Relaxed structures from a DFT study of SiCl2I2 adsorbed on Si-terminated hexagonal MoSi2(10-11)

They can include metastable forms and reference structures, such as a clean host or a free molecule. Learned potentials proposed many of the starting structures, and made any amorphous part.

A slab (Cl2I2Mo18Si43), relaxed in rev-vdW-DF2 with the first 27 atoms held:
65
Lattice="10.3614 0 0 -1.1248 10.3002 0 0 0 25" pbc="T T F"
Si 4.466 0.665 6
Si 9.451 2.389 6.018
Si 7.545 4.098 6
Si 2.169 5.822 6.018
Si 0.262 7.532 6
Si 5.248 9.255 6.018
Si 1.502 1.751 6.596
Si 4.58 5.184 6.596
Si 7.659 8.617 6.596
Si 7.383 1.099 7.139
Mo 5.476 2.832 7.148
Si 0.1 4.532 7.139
Mo 8.555 6.265 7.148
Si 3.179 7.965 7.139
Mo 1.273 9.699 7.148
Mo 9.818 0.487 7.717
Mo 2.536 3.92 7.717
Mo 5.614 7.354 7.717
Si 3.408 1.566 8.296
Mo 8.417 3.292 8.287
Si 6.487 4.999 8.296
Mo 1.134 6.726 8.287
Si -0.796 8.433 8.296
Mo 4.213 10.159 8.287
Si 0.491 2.657 8.839
Si 3.57 6.09 8.839
Si 6.649 9.524 8.839
Si 1.392 0.372 9.375
Si 6.366 2.106 9.429
Si 4.47 3.806 9.374
Si 9.444 5.539 9.43
Si 7.549 7.239 9.375
Si 2.161 8.971 9.432
Si 8.771 1.477 10.079
Si 1.488 4.913 10.084
Si 4.566 8.349 10.084
Mo 2.341 2.557 10.48
Mo 5.421 5.993 10.479
Mo 8.502 9.423 10.477
Si 4.275 0.84 10.591
Si 7.352 4.275 10.59
Si 0.072 7.705 10.592
Mo 6.707 0.194 11.174
Mo 9.783 3.625 11.17
Mo 2.501 7.056 11.181
Mo 5.26 3.054 11.611
Mo 8.338 6.486 11.616
Mo 1.056 9.921 11.616
Si 0.313 1.28 11.838
Si 3.397 4.711 11.837
Si 6.477 8.149 11.839
Si 7.66 2.404 12.225
Si 0.376 5.834 12.23
Si 3.455 9.271 12.23
Si 8.779 0.019 12.827
Si 3.233 1.737 12.827
Si 1.486 3.447 12.832
Si 6.302 5.165 12.826
Si 4.576 6.888 12.832
Si 9.383 8.604 12.826
I 8.446 3 15.592
I 4.65 10.29 15.656
Cl 4.848 3.525 16.118
Si 6.337 2.192 16.558
Cl 6.538 2.08 18.593

A slab (Cl2I2Mo18Si43), relaxed in rev-vdW-DF2 with the first 27 atoms held:
65
Lattice="10.3614 0 0 -1.1248 10.3002 0 0 0 25" pbc="T T F"
Si 4.466 0.665 6
Si 9.451 2.389 6.018
Si 7.545 4.098 6
Si 2.169 5.822 6.018
Si 0.262 7.532 6
Si 5.248 9.255 6.018
Si 1.502 1.751 6.596
Si 4.58 5.184 6.596
Si 7.659 8.617 6.596
Si 7.383 1.099 7.139
Mo 5.476 2.832 7.148
Si 0.1 4.532 7.139
Mo 8.555 6.265 7.148
Si 3.179 7.965 7.139
Mo 1.273 9.699 7.148
Mo 9.818 0.487 7.717
Mo 2.536 3.92 7.717
Mo 5.614 7.354 7.717
Si 3.408 1.566 8.296
Mo 8.417 3.292 8.287
Si 6.487 4.999 8.296
Mo 1.134 6.726 8.287
Si -0.796 8.433 8.296
Mo 4.213 10.159 8.287
Si 0.491 2.657 8.839
Si 3.57 6.09 8.839
Si 6.649 9.524 8.839
Si 1.391 0.372 9.375
Si 6.365 2.104 9.432
Si 4.471 3.805 9.375
Si 9.445 5.54 9.429
Si 7.548 7.239 9.374
Si 2.161 8.973 9.43
Si 8.77 1.482 10.084
Si 1.488 4.91 10.079
Si 4.567 8.347 10.084
Mo 2.344 2.556 10.477
Mo 5.42 5.991 10.48
Mo 8.5 9.427 10.479
Si 4.275 0.839 10.592
Si 7.354 4.274 10.59
Si 0.069 7.709 10.59
Mo 6.704 0.189 11.181
Mo 9.786 3.627 11.174
Mo 2.5 7.058 11.171
Mo 5.259 3.055 11.616
Mo 8.339 6.488 11.611
Mo 1.056 9.919 11.616
Si 0.319 1.283 11.838
Si 3.392 4.714 11.837
Si 6.476 8.144 11.837
Si 7.658 2.404 12.23
Si 0.378 5.837 12.226
Si 3.455 9.268 12.23
Si 8.78 0.021 12.832
Si 3.225 1.737 12.826
Si 1.496 3.452 12.827
Si 6.312 5.17 12.826
Si 4.565 6.881 12.832
Si 9.38 8.598 12.826
I 1.145 6.422 15.6
I 8.847 3.401 15.652
Cl 7.904 6.932 16.116
Si 9.397 5.605 16.559
Cl 9.592 5.489 18.593

A slab (Cl2I2Mo18Si43), relaxed in rev-vdW-DF2 with the first 27 atoms held:
65
Lattice="10.3614 0 0 -1.1248 10.3002 0 0 0 25" pbc="T T F"
Si 4.466 0.665 6
Si 9.451 2.389 6.018
Si 7.545 4.098 6
Si 2.169 5.822 6.018
Si 0.262 7.532 6
Si 5.248 9.255 6.018
Si 1.502 1.751 6.596
Si 4.58 5.184 6.596
Si 7.659 8.617 6.596
Si 7.383 1.099 7.139
Mo 5.476 2.832 7.148
Si 0.1 4.532 7.139
Mo 8.555 6.265 7.148
Si 3.179 7.965 7.139
Mo 1.273 9.699 7.148
Mo 9.818 0.487 7.717
Mo 2.536 3.92 7.717
Mo 5.614 7.354 7.717
Si 3.408 1.566 8.296
Mo 8.417 3.292 8.287
Si 6.487 4.999 8.296
Mo 1.134 6.726 8.287
Si -0.796 8.433 8.296
Mo 4.213 10.159 8.287
Si 0.491 2.657 8.839
Si 3.57 6.09 8.839
Si 6.649 9.524 8.839
Si 1.392 0.372 9.375
Si 6.366 2.106 9.429
Si 4.47 3.806 9.373
Si 9.443 5.54 9.43
Si 7.548 7.239 9.376
Si 2.161 8.971 9.432
Si 8.771 1.478 10.079
Si 1.487 4.913 10.084
Si 4.566 8.348 10.085
Mo 2.342 2.557 10.479
Mo 5.422 5.992 10.478
Mo 8.501 9.423 10.477
Si 4.274 0.839 10.592
Si 7.351 4.274 10.591
Si 0.071 7.706 10.594
Mo 6.706 0.194 11.172
Mo 9.782 3.625 11.168
Mo 2.501 7.055 11.181
Mo 5.259 3.055 11.611
Mo 8.338 6.485 11.618
Mo 1.055 9.922 11.619
Si 0.314 1.283 11.84
Si 3.397 4.712 11.831
Si 6.479 8.151 11.842
Si 7.66 2.402 12.225
Si 0.378 5.831 12.23
Si 3.457 9.271 12.233
Si 8.778 0.024 12.823
Si 3.231 1.745 12.83
Si 1.482 3.449 12.83
Si 6.293 5.164 12.827
Si 4.576 6.891 12.829
Si 9.378 8.604 12.826
I 8.397 3.161 15.584
I 5.909 -0.001 15.68
Si 7.782 1.11 16.79
Cl 8.275 10.157 16.844
Cl 7.263 1.595 18.71

A slab (Cl2I2Mo18Si43), relaxed in rev-vdW-DF2 with the first 27 atoms held:
65
Lattice="10.3614 0 0 -1.1248 10.3002 0 0 0 25" pbc="T T F"
Si 4.466 0.665 6
Si 9.451 2.389 6.018
Si 7.545 4.098 6
Si 2.169 5.822 6.018
Si 0.262 7.532 6
Si 5.248 9.255 6.018
Si 1.502 1.751 6.596
Si 4.58 5.184 6.596
Si 7.659 8.617 6.596
Si 7.383 1.099 7.139
Mo 5.476 2.832 7.148
Si 0.1 4.532 7.139
Mo 8.555 6.265 7.148
Si 3.179 7.965 7.139
Mo 1.273 9.699 7.148
Mo 9.818 0.487 7.717
Mo 2.536 3.92 7.717
Mo 5.614 7.354 7.717
Si 3.408 1.566 8.296
Mo 8.417 3.292 8.287
Si 6.487 4.999 8.296
Mo 1.134 6.726 8.287
Si -0.796 8.433 8.296
Mo 4.213 10.159 8.287
Si 0.491 2.657 8.839
Si 3.57 6.09 8.839
Si 6.649 9.524 8.839
Si 1.391 0.373 9.374
Si 6.364 2.104 9.431
Si 4.47 3.806 9.375
Si 9.445 5.539 9.43
Si 7.549 7.239 9.373
Si 2.162 8.973 9.429
Si 8.77 1.483 10.086
Si 1.488 4.91 10.079
Si 4.566 8.348 10.084
Mo 2.344 2.555 10.477
Mo 5.419 5.991 10.48
Mo 8.501 9.427 10.477
Si 4.276 0.838 10.592
Si 7.355 4.274 10.59
Si 0.069 7.709 10.589
Mo 6.705 0.191 11.182
Mo 9.786 3.626 11.181
Mo 2.499 7.059 11.169
Mo 5.259 3.054 11.616
Mo 8.338 6.489 11.611
Mo 1.056 9.919 11.615
Si 0.32 1.281 11.837
Si 3.392 4.715 11.839
Si 6.474 8.144 11.834
Si 7.66 2.407 12.233
Si 0.377 5.842 12.225
Si 3.455 9.267 12.232
Si 8.778 0.017 12.829
Si 3.226 1.736 12.825
Si 1.502 3.453 12.826
Si 6.312 5.171 12.824
Si 4.563 6.882 12.833
Si 9.383 8.6 12.826
Cl 9.031 3.807 15.533
I 1.216 6.451 15.585
I 7.684 7.134 16.331
Si 9.506 5.533 16.535
Cl -0.535 5.072 18.503

A slab (Cl2I2Mo18Si43), relaxed in rev-vdW-DF2 with the first 27 atoms held:
65
Lattice="10.3614 0 0 -1.1248 10.3002 0 0 0 25" pbc="T T F"
Si 4.466 0.665 6
Si 9.451 2.389 6.018
Si 7.545 4.098 6
Si 2.169 5.822 6.018
Si 0.262 7.532 6
Si 5.248 9.255 6.018
Si 1.502 1.751 6.596
Si 4.58 5.184 6.596
Si 7.659 8.617 6.596
Si 7.383 1.099 7.139
Mo 5.476 2.832 7.148
Si 0.1 4.532 7.139
Mo 8.555 6.265 7.148
Si 3.179 7.965 7.139
Mo 1.273 9.699 7.148
Mo 9.818 0.487 7.717
Mo 2.536 3.92 7.717
Mo 5.614 7.354 7.717
Si 3.408 1.566 8.296
Mo 8.417 3.292 8.287
Si 6.487 4.999 8.296
Mo 1.134 6.726 8.287
Si -0.796 8.433 8.296
Mo 4.213 10.159 8.287
Si 0.491 2.657 8.839
Si 3.57 6.09 8.839
Si 6.649 9.524 8.839
Si 1.391 0.372 9.373
Si 6.364 2.107 9.429
Si 4.469 3.806 9.376
Si 9.443 5.537 9.432
Si 7.55 7.239 9.375
Si 2.162 8.973 9.429
Si 8.77 1.48 10.083
Si 1.487 4.915 10.086
Si 4.567 8.345 10.079
Mo 2.343 2.559 10.478
Mo 5.423 5.99 10.477
Mo 8.5 9.424 10.479
Si 4.272 0.841 10.591
Si 7.354 4.273 10.594
Si 0.07 7.706 10.592
Mo 6.703 0.192 11.167
Mo 9.783 3.622 11.181
Mo 2.502 7.06 11.172
Mo 5.26 3.052 11.618
Mo 8.338 6.489 11.619
Mo 1.056 9.922 11.611
Si 0.318 1.279 11.831
Si 3.4 4.718 11.842
Si 6.472 8.15 11.84
Si 7.66 2.397 12.231
Si 0.379 5.838 12.234
Si 3.457 9.268 12.225
Si 8.764 0.016 12.83
Si 3.215 1.731 12.827
Si 1.497 3.458 12.829
Si 6.298 5.171 12.827
Si 4.574 6.892 12.824
Si 9.389 8.613 12.829
I 4.259 10.121 15.562
I 1.757 6.975 15.71
Si 3.643 8.088 16.796
Cl 5.255 6.825 16.851
Cl 3.143 8.599 18.714
